Relaxed crystal structures

ZrPtGe (Pnma), relaxed in PBE:
{"group": "Pnma", "cell": {"a": 6.714, "b": 4.009, "c": 7.752}, "sites": [["Zr", "4c", 0.0281, 0.25, 0.1831], ["Pt", "4c", 0.1447, 0.25, 0.5634], ["Ge", "4c", 0.2535, 0.25, 0.8787]]}

ZrOsSi (Pnma), relaxed in PBE:
{"group": "Pnma", "cell": {"a": 6.442, "b": 4.071, "c": 7.472}, "sites": [["Zr", "4c", 0.0119, 0.25, 0.1838], ["Os", "4c", 0.1615, 0.25, 0.5589], ["Si", "4c", 0.2875, 0.25, 0.8781]]}

ZrReP (Pnma), relaxed in PBE:
{"group": "Pnma", "cell": {"a": 6.338, "b": 3.981, "c": 7.531}, "sites": [["Zr", "4c", 0.0245, 0.25, 0.1752], ["Re", "4c", 0.151, 0.25, 0.5555], ["P", "4c", 0.2785, 0.25, 0.8682]]}

ZrIrB (Pnma), relaxed in PBE:
{"group": "Pnma", "cell": {"a": 6.18, "b": 3.691, "c": 7.267}, "sites": [["Zr", "4c", 0.0258, 0.25, 0.1812], ["Ir", "4c", 0.1576, 0.25, 0.5621], ["B", "4c", 0.2892, 0.25, 0.8782]]}

ZrIrP (Pnma), relaxed in PBE:
{"group": "Pnma", "cell": {"a": 6.544, "b": 3.84, "c": 7.42}, "sites": [["Zr", "4c", 0.0257, 0.25, 0.1772], ["Ir", "4c", 0.144, 0.25, 0.5633], ["P", "4c", 0.2617, 0.25, 0.877]]}

ZrOsP (P-62m), no spin, relaxed in PBE:
{"group": "P-62m", "cell": {"a": 6.455, "c": 3.866}, "sites": [["Zr", "3g", 0.5836, 0, 0.5], ["Os", "3f", 0.2461, 0, 0], ["P", "2c", "1/3", "2/3", 0], ["P", "1b", 0, 0, 0.5]]}
